Relaxed structures: I4/mmm Hf3Te2(001) on Im-3m Mo(110)

3 cells of Hf3Te2(001) on 6 of Mo(110), with [1-10] along [1-1-1]; the film is strained by +4.8% and −1.2% in the plane and −0.7% along its normal. The learned potential PET-MAD placed the film on the substrate, for up to three pairs of terminations. DFT then relaxed up to 6 Å on each side of the interface, with the rest of the substrate held and the rest of the film rigid, and the same atoms of each slab alone.

The interface (18 Hf, 36 Mo and 12 Te atoms), relaxed in r2SCAN+rVV10:
66
Lattice="5.4539 0 0 -2.727 7.713 0 0 0 43.2" pbc="T T F"
Mo 0.908 1.288 7.529
Mo 3.635 1.288 7.529
Mo -0.001 3.859 7.529
Mo 2.726 3.859 7.529
Mo -0.91 6.43 7.529
Mo 1.817 6.43 7.529
Mo 0 0 9.65
Mo 2.727 0 9.65
Mo -0.909 2.571 9.65
Mo 1.818 2.571 9.65
Mo -1.818 5.142 9.65
Mo 0.909 5.142 9.65
Mo 0.909 1.286 11.876
Mo 3.636 1.286 11.876
Mo 0 3.857 11.876
Mo 2.727 3.857 11.876
Mo -0.909 6.428 11.876
Mo 1.818 6.428 11.876
Mo 0 0 14.101
Mo -0.905 2.563 14.099
Mo 1.823 2.566 14.1
Mo 0.904 5.146 14.1
Mo 3.631 5.15 14.099
Mo 0 7.712 14.105
Mo 0.923 1.279 16.345
Mo 3.644 1.268 16.343
Mo -0.008 3.853 16.293
Mo 2.734 3.862 16.293
Mo -0.917 6.446 16.345
Mo 1.805 6.435 16.347
Mo -0.901 2.554 18.455
Mo 1.834 2.608 18.457
Mo 0.891 5.105 18.461
Mo 3.626 5.158 18.459
Mo 0.001 0.002 18.573
Mo 2.729 0 18.608
Te 1.314 1.309 20.78
Te -1.347 3.857 20.823
Te 1.436 6.407 20.779
Hf 4.045 1.273 21.949
Hf -1.295 6.443 21.946
Hf 1.38 3.858 22.015
Hf 1.344 1.265 23.688
Hf -1.348 3.859 23.707
Hf 1.407 6.451 23.688
Hf 4.104 1.287 25.372
Hf 1.377 3.858 25.372
Hf -1.35 6.429 25.372
Te 1.374 1.286 26.68
Te -1.354 3.857 26.68
Te 1.373 6.428 26.68
Te 4.102 1.285 29.768
Te 1.375 3.856 29.768
Te -1.352 6.427 29.768
Hf 1.38 1.287 31.076
Hf -1.347 3.858 31.076
Hf 1.38 6.429 31.076
Hf 4.108 1.286 32.748
Hf 1.381 3.857 32.748
Hf -1.346 6.428 32.748
Hf 1.378 1.286 34.41
Hf -1.349 3.857 34.41
Hf 1.378 6.428 34.41
Te 4.107 1.285 35.722
Te 1.38 3.856 35.722
Te -1.347 6.427 35.722

The strained slab of I4/mmm Hf3Te2(001) alone (18 Hf and 12 Te atoms), relaxed in r2SCAN+rVV10:
30
Lattice="5.4539 0 0 -2.727 7.713 0 0 0 28" pbc="T T F"
Te 1.377 1.295 6.458
Te -1.35 3.866 6.458
Te 1.377 6.437 6.458
Hf 4.104 1.295 7.783
Hf 1.377 3.866 7.783
Hf -1.35 6.437 7.783
Hf 1.377 1.295 9.456
Hf -1.35 3.866 9.456
Hf 1.377 6.437 9.456
Hf 4.104 1.295 11.148
Hf 1.377 3.866 11.148
Hf -1.35 6.437 11.148
Te 1.374 1.293 12.456
Te -1.353 3.864 12.456
Te 1.374 6.435 12.456
Te 4.103 1.293 15.544
Te 1.376 3.864 15.544
Te -1.351 6.435 15.544
Hf 1.381 1.295 16.852
Hf -1.346 3.866 16.852
Hf 1.381 6.437 16.852
Hf 4.108 1.293 18.524
Hf 1.381 3.864 18.524
Hf -1.346 6.435 18.524
Hf 1.379 1.294 20.186
Hf -1.348 3.865 20.186
Hf 1.379 6.436 20.186
Te 4.107 1.293 21.498
Te 1.38 3.864 21.498
Te -1.346 6.435 21.498
